Relaxed crystal structures

Co3In2O8 (C2/m), relaxed in PBEsol:
{"group": "C2/m", "cell": {"a": 10.336, "b": 5.737, "c": 4.825, "beta": 109.66}, "sites": [["Co", "2a", 0, 0, 0], ["Co", "4h", 0, 0.2534, 0.5], ["In", "4i", 0.2801, 0, 0.8374], ["O", "4i", 0.0989, 0, 0.4092], ["O", "4i", 0.3957, 0, 0.5534], ["O", "8j", 0.1104, 0.2199, 0.8953]]}

LaEu4O5 (I4/mmm), relaxed in r2SCAN:
{"group": "I4/mmm", "cell": {"a": 3.585, "c": 25.32}, "sites": [["La", "2a", 0, 0, 0], ["Eu", "4e", 0, 0, 0.2005], ["Eu", "4e", 0, 0, 0.3981], ["O", "2b", 0, 0, 0.5], ["O", "4e", 0, 0, 0.1005], ["O", "4e", 0, 0, 0.2998]]}

LaUO4 (Fddd), relaxed in r2SCAN:
{"group": "Fddd", "origin": 2, "cell": {"a": 7.524, "b": 8.329, "c": 10.914}, "sites": [["La", "8a", 0.125, 0.125, 0.125], ["U", "8b", 0.125, 0.125, 0.625], ["O", "32h", 0.093, 0.3674, 0.9987]]}
